Relaxed structures from a DFT study of Bi on N's site at the I2 stacking fault on (0001) in AlN (P63mc)

They can include metastable forms and reference structures, such as a clean host or a free molecule. Learned potentials proposed many of the starting structures, and made any amorphous part.

A guest at one site (Al120BiN119), relaxed in r2SCAN:
240
Lattice="9.3213 -5.3817 0 0 10.7633 0 -1.5536 -0.8969 24.9637" pbc="T T T"
Bi 0.001 0.001 1.712
N 6.215 0.001 1.841
N 3.108 5.382 1.841
N 4.696 -2.71 1.867
N 7.727 -2.561 1.865
N 3.24 -0.028 1.865
N 7.677 2.591 1.865
N 4.627 2.672 1.867
N 1.595 2.821 1.865
N 0.001 5.422 1.867
N 6.082 5.353 1.865
N 1.646 7.973 1.865
Al 6.251 -3.608 2.465
Al 4.748 -0.927 2.465
Al 7.752 -0.805 2.465
Al 6.144 1.735 2.465
Al 3.071 1.774 2.465
Al 4.574 4.454 2.465
Al 1.57 4.576 2.465
Al 3.178 7.117 2.465
Al 0.001 7.219 2.465
Al 1.914 -1.104 2.628
Al 0.001 2.21 2.628
Al 7.408 4.278 2.628
N 6.227 -3.594 4.376
N 4.681 -0.906 4.373
N 7.767 -0.874 4.373
N 3.096 1.788 4.376
N 6.196 1.782 4.373
N 1.556 4.508 4.373
N 4.641 4.476 4.373
N 0.001 7.19 4.376
N 3.126 7.164 4.373
N 1.635 -0.943 4.475
N 0.001 1.888 4.475
N 7.687 4.439 4.475
Al 0.001 0.001 4.88
Al 4.67 -2.695 4.972
Al 7.742 -2.659 5.016
Al 3.148 0.008 5.016
Al 6.215 0.001 4.984
Al 1.58 2.723 5.016
Al 4.652 2.686 4.972
Al 7.755 2.653 5.016
Al 0.001 5.393 4.972
Al 3.108 5.382 4.984
Al 6.175 5.39 5.016
Al 1.568 8.035 5.016
N 0.001 0.001 6.821
N 4.659 -2.689 6.869
N 7.751 -2.679 6.896
N 3.126 0.01 6.896
N 6.215 0.001 6.875
N 1.571 2.703 6.896
N 4.664 2.693 6.869
N 7.767 2.671 6.896
N 0.001 5.38 6.869
N 3.108 5.382 6.875
N 6.197 5.392 6.896
N 1.555 8.053 6.896
Al 1.55 -0.894 7.437
Al 0.001 1.79 7.437
Al 7.773 4.488 7.437
Al 6.206 -3.582 7.481
Al 4.667 -0.9 7.475
Al 7.769 -0.889 7.475
Al 3.117 1.8 7.481
Al 6.209 1.791 7.475
Al 1.554 4.493 7.475
Al 4.655 4.482 7.475
Al 0 7.166 7.481
Al 3.114 7.173 7.475
N 1.552 -0.895 9.339
N 0.001 1.792 9.339
N 7.77 4.486 9.34
N 6.212 -3.586 9.366
N 4.665 -0.9 9.363
N 7.77 -0.892 9.363
N 3.11 1.796 9.366
N 6.21 1.793 9.363
N 1.553 4.49 9.363
N 4.658 4.482 9.363
N 0 7.173 9.366
N 3.112 7.175 9.363
Al 7.772 -2.692 9.941
Al 0.001 0.001 9.934
Al 3.105 -0.002 9.941
Al 1.551 2.691 9.941
Al 7.767 2.695 9.942
Al 6.217 5.38 9.942
Al 1.555 8.077 9.941
Al 4.662 -2.691 9.957
Al 6.215 0.001 9.954
Al 4.66 2.691 9.957
Al 0 5.384 9.957
Al 3.108 5.383 9.954
N 7.77 -2.691 11.847
N 0 0.001 11.842
N 3.107 0 11.847
N 1.553 2.691 11.847
N 7.767 2.694 11.848
N 6.216 5.381 11.848
N 1.554 8.076 11.847
N 4.661 -2.691 11.856
N 6.215 0 11.854
N 4.661 2.692 11.856
N 0 5.383 11.856
N 3.108 5.383 11.854
Al 7.769 -4.485 12.449
Al 1.553 0.897 12.447
Al 0 8.972 12.449
Al 3.107 -1.792 12.451
Al 6.217 -1.795 12.452
Al 4.66 0.896 12.452
Al 7.768 0.901 12.454
Al 0.001 3.587 12.451
Al 3.106 3.588 12.452
Al 6.216 3.589 12.454
Al 1.553 6.282 12.452
Al 4.664 6.277 12.454
N 7.769 -4.486 14.354
N 3.106 -1.792 14.352
N 6.216 -1.795 14.353
N 1.552 0.897 14.353
N 4.662 0.897 14.353
N 7.768 0.9 14.357
N 0.001 3.587 14.352
N 3.108 3.589 14.353
N 6.216 3.589 14.357
N 1.553 6.281 14.353
N 4.663 6.278 14.357
N -0.001 8.972 14.354
Al 7.769 -0.896 14.95
Al 3.107 1.794 14.949
Al 3.108 7.177 14.95
Al 6.217 -3.588 14.957
Al 1.553 -0.897 14.955
Al 4.662 -0.897 14.951
Al -0.001 1.794 14.955
Al 6.213 1.796 14.957
Al 1.554 4.486 14.951
Al 4.662 4.483 14.957
Al 7.769 4.486 14.96
Al 0.001 7.179 14.957
N 6.218 -3.587 16.849
N 1.552 -0.899 16.848
N 4.661 -0.897 16.837
N 7.768 -0.897 16.835
N -0.003 1.794 16.848
N 3.108 1.795 16.835
N 6.213 1.797 16.849
N 1.554 4.486 16.837
N 4.662 4.482 16.849
N 0.002 7.179 16.849
N 3.107 7.177 16.835
N 7.768 4.486 16.855
Al 7.769 -4.485 17.445
Al 3.112 -1.796 17.429
Al 6.216 -1.788 17.429
Al 1.557 0.9 17.425
Al 4.656 0.895 17.429
Al 7.768 0.894 17.425
Al 0 3.594 17.429
Al 3.103 3.585 17.429
Al 6.216 3.589 17.444
Al 1.559 6.277 17.429
Al 4.658 6.281 17.425
Al 0 8.971 17.445
N 7.768 -4.485 19.348
N 3.115 -1.798 19.316
N 6.215 -1.784 19.316
N 1.562 0.902 19.308
N 4.653 0.893 19.316
N 7.768 0.889 19.308
N 0 3.598 19.316
N 3.099 3.583 19.316
N 6.216 3.589 19.348
N 1.562 6.275 19.316
N 4.654 6.284 19.308
N -0.001 8.971 19.348
Al 6.195 -3.574 19.896
Al 1.575 -0.886 19.896
Al 4.661 -0.896 19.922
Al 7.768 -0.897 19.922
Al 0.02 1.808 19.896
Al 3.108 1.795 19.922
Al 6.213 1.771 19.896
Al 1.554 4.485 19.922
Al 4.64 4.496 19.896
Al 7.768 4.485 19.94
Al 0.002 7.153 19.896
Al 3.107 7.177 19.922
N 6.181 -3.563 21.774
N 1.592 -0.88 21.774
N 4.661 -0.896 21.814
N 7.768 -0.898 21.817
N 0.034 1.819 21.774
N 3.109 1.795 21.817
N 6.21 1.754 21.774
N 1.554 4.485 21.814
N 4.623 4.502 21.774
N 0.005 7.135 21.774
N 3.106 7.177 21.817
N 7.768 4.485 21.887
Al 7.768 -4.385 22.303
Al 6.129 3.539 22.303
Al 0.086 8.921 22.303
Al 3.118 -1.795 22.418
Al 6.211 -1.783 22.418
Al 1.555 0.898 22.417
Al 4.654 0.89 22.418
Al 7.768 0.897 22.416
Al 0.004 3.599 22.418
Al 3.097 3.586 22.418
Al 1.561 6.271 22.418
Al 4.66 6.28 22.416
N 7.768 -4.382 24.151
N 6.127 3.538 24.151
Al 7.768 4.485 24.241
N 0.089 8.919 24.151
N 3.121 -1.804 24.312
N 6.218 -1.776 24.312
N 1.534 0.886 24.325
N 4.645 0.892 24.312
N 7.768 0.921 24.325
N -0.003 3.605 24.312
N 3.095 3.577 24.312
N 1.57 6.274 24.312
N 4.681 6.268 24.325
Al 6.235 -3.577 24.913
Al 1.553 -0.919 24.913
Al 4.661 -0.896 24.91
Al 7.768 -0.878 24.921
Al -0.019 1.805 24.913
Al 3.092 1.785 24.921
Al 6.196 1.807 24.913
Al 1.554 4.485 24.91
Al 4.662 4.463 24.913
Al 0.02 7.188 24.913
Al 3.123 7.167 24.921

A guest at one site (Al120BiN119), relaxed in r2SCAN:
240
Lattice="9.3213 -5.3817 0 0 10.7633 0 -1.5536 -0.8969 24.9637" pbc="T T T"
Al 3.107 -0.416 0.137
Al 1.193 2.898 0.137
Al 5.02 2.898 0.138
N 4.662 -2.713 1.882
N 7.747 -2.681 1.882
N 0.012 0.007 1.885
N 6.202 0.007 1.886
N 7.788 2.7 1.882
N -0.019 5.394 1.882
N 3.107 5.368 1.886
N 6.232 5.394 1.882
N 1.552 8.05 1.882
N 3.107 -0.094 1.984
N 1.472 2.737 1.984
N 4.742 2.737 1.984
Al 3.107 1.794 2.389
Al 6.214 -3.588 2.493
Al 1.527 -0.928 2.525
Al 4.687 -0.928 2.525
Al 7.759 -0.892 2.481
Al -0.04 1.786 2.525
Al 6.254 1.786 2.525
Al 1.54 4.523 2.525
Al 4.674 4.523 2.525
Al 7.776 4.49 2.481
Al 0 7.175 2.493
Al 3.107 7.165 2.481
N 3.107 1.794 4.329
N 6.214 -3.588 4.384
N 1.536 -0.908 4.405
N 4.678 -0.908 4.405
N 7.77 -0.899 4.378
N -0.018 1.784 4.405
N 6.232 1.784 4.405
N 1.553 4.505 4.405
N 4.661 4.505 4.405
N 7.765 4.483 4.378
N 0 7.175 4.384
N 3.107 7.178 4.378
Al 3.107 0.005 4.946
Al 1.558 2.688 4.946
Al 4.656 2.688 4.946
Al 4.66 -2.698 4.984
Al 7.762 -2.688 4.985
Al -0.009 -0.005 4.99
Al 6.223 -0.005 4.99
Al 7.774 2.694 4.984
Al -0.006 5.385 4.984
Al 3.107 5.391 4.99
Al 6.22 5.385 4.984
Al 1.553 8.065 4.985
N 3.107 0.002 6.848
N 1.555 2.689 6.848
N 4.658 2.689 6.848
N 4.659 -2.695 6.872
N 7.765 -2.688 6.872
N -0.003 -0.002 6.875
N 6.216 -0.002 6.875
N 7.771 2.694 6.872
N -0.005 5.382 6.872
N 3.107 5.384 6.875
N 6.219 5.383 6.872
N 1.554 8.068 6.872
Al 4.656 -0.896 7.45
Al 3.107 1.793 7.444
Al 6.211 1.796 7.449
Al 1.553 4.48 7.45
Al 4.662 4.481 7.449
Al 6.214 -3.588 7.462
Al 1.557 -0.896 7.45
Al 7.767 -0.897 7.465
Al 0.003 1.796 7.45
Al 7.769 4.485 7.465
Al 0 7.175 7.462
Al 3.107 7.174 7.465
N 1.555 -0.896 9.344
N 4.657 -0.896 9.342
N 0.001 1.795 9.344
N 3.107 1.793 9.339
N 6.213 1.796 9.342
N 1.553 4.481 9.343
N 4.662 4.483 9.342
N 6.214 -3.587 9.35
N 7.767 -0.897 9.351
N 7.769 4.485 9.352
N 0 7.174 9.35
N 3.106 7.175 9.351
Al 4.659 -2.689 9.935
Al 7.769 -2.692 9.936
Al 0.002 0.001 9.935
Al 3.106 0.001 9.935
Al 6.211 0.002 9.931
Al 1.554 2.689 9.935
Al 4.659 2.69 9.931
Al 7.767 2.69 9.935
Al 0.001 5.379 9.935
Al 3.107 5.378 9.931
Al 6.214 5.381 9.935
Al 1.553 8.074 9.936
N 4.658 -2.689 11.838
N 7.768 -2.692 11.838
N 0.001 0.001 11.841
N 3.106 0.001 11.841
N 6.212 0.002 11.835
N 1.554 2.689 11.841
N 4.66 2.69 11.835
N 7.769 2.691 11.838
N 0 5.379 11.838
N 3.107 5.379 11.835
N 6.215 5.383 11.838
N 1.553 8.073 11.838
Al 7.768 -4.484 12.442
Al 3.105 -1.793 12.442
Al 6.214 -1.793 12.434
Al 1.553 0.897 12.446
Al 4.66 0.899 12.441
Al 7.768 0.896 12.435
Al 0 3.585 12.442
Al 3.108 3.586 12.441
Al 6.214 3.587 12.434
Al 1.554 6.278 12.434
Al 4.66 6.279 12.435
Al 0.001 8.969 12.442
N 7.769 -4.482 14.347
N 3.104 -1.794 14.347
N 6.214 -1.794 14.332
N 4.659 0.9 14.346
N 7.768 0.896 14.335
N -0.002 3.585 14.347
N 3.109 3.585 14.346
N 6.214 3.587 14.332
N 1.554 6.278 14.332
N 4.66 6.279 14.335
N 0.003 8.969 14.347
N 1.553 0.897 14.354
Al 6.209 -3.584 14.939
Al 4.664 -0.899 14.935
Al 7.763 -0.895 14.939
Al 6.219 1.797 14.939
Al 1.554 4.488 14.935
Al 4.666 4.487 14.939
Al 7.764 4.482 14.936
Al 0.001 7.17 14.939
Al 3.106 7.17 14.939
Al 1.553 -0.896 14.954
Al 0.001 1.793 14.954
Al 3.106 1.793 14.954
N 6.206 -3.583 16.826
N 4.668 -0.901 16.818
N 7.759 -0.893 16.826
N 6.222 1.799 16.826
N 1.554 4.493 16.818
N 4.669 4.489 16.826
N 7.76 4.48 16.818
N 0 7.166 16.826
N 3.106 7.166 16.826
N 1.553 -0.896 16.858
N 0.001 1.793 16.858
N 3.106 1.793 16.858
Al 7.747 -4.495 17.405
Al 3.126 -1.807 17.405
Al 6.215 -1.795 17.432
Al 1.553 0.897 17.449
Al 4.682 0.887 17.405
Al 7.768 0.897 17.431
Al -0.002 3.611 17.405
Al 3.109 3.611 17.405
Al 6.213 3.587 17.432
Al 1.553 6.279 17.432
Al 4.66 6.278 17.431
Al -0.019 8.956 17.405
N 7.73 -4.502 19.283
N 3.14 -1.818 19.283
N 6.216 -1.795 19.327
N 4.698 0.88 19.283
N 7.768 0.897 19.323
N -0.005 3.629 19.283
N 3.111 3.629 19.283
N 6.212 3.587 19.327
N 1.553 6.28 19.327
N 4.66 6.278 19.323
N -0.034 8.945 19.283
N 1.553 0.897 19.396
Al 1.553 -0.996 19.812
Al -0.086 1.843 19.812
Al 3.192 1.843 19.812
Al 6.203 -3.586 19.927
Al 4.661 -0.898 19.926
Al 7.76 -0.889 19.927
Al 6.225 1.796 19.927
Al 1.553 4.486 19.926
Al 4.668 4.493 19.928
Al 7.767 4.484 19.925
Al -0.004 7.165 19.927
Al 3.11 7.165 19.927
N 1.553 -0.999 21.66
Al 1.553 0.897 21.75
N -0.088 1.844 21.66
N 3.195 1.844 21.66
N 6.201 -3.577 21.821
N 4.641 -0.886 21.834
N 7.751 -0.892 21.821
N 6.227 1.805 21.821
N 1.553 4.461 21.834
N 4.677 4.49 21.821
N 7.788 4.496 21.834
N 0.003 7.158 21.821
N 3.104 7.159 21.821
Al 7.769 -4.462 22.422
Al 3.087 -1.805 22.422
Al 6.198 -1.785 22.431
Al 4.66 0.919 22.422
Al 7.768 0.897 22.419
Al -0.019 3.575 22.422
Al 3.126 3.575 22.422
Al 6.23 3.597 22.43
Al 1.553 6.26 22.431
Al 4.66 6.278 22.419
Al 0.02 8.959 22.422
Bi 1.553 0.897 24.185
N 7.635 -4.456 24.338
N 3.148 -1.924 24.338
N 6.18 -1.774 24.34
N 4.793 0.926 24.338
N 7.768 0.897 24.314
N 6.248 3.607 24.34
N -0.092 3.688 24.338
N 3.199 3.688 24.338
N 1.553 6.239 24.34
N 4.66 6.278 24.314
N -0.041 8.84 24.338
Al 6.127 -3.557 24.938
Al -1.517 -0.876 24.938
Al 4.624 -0.876 24.938
Al 7.697 -0.838 24.938
Al 6.301 1.825 24.938
Al 1.553 4.442 24.938
Al 4.731 4.544 24.938
Al -0.016 7.085 24.938
Al 3.123 7.085 24.938
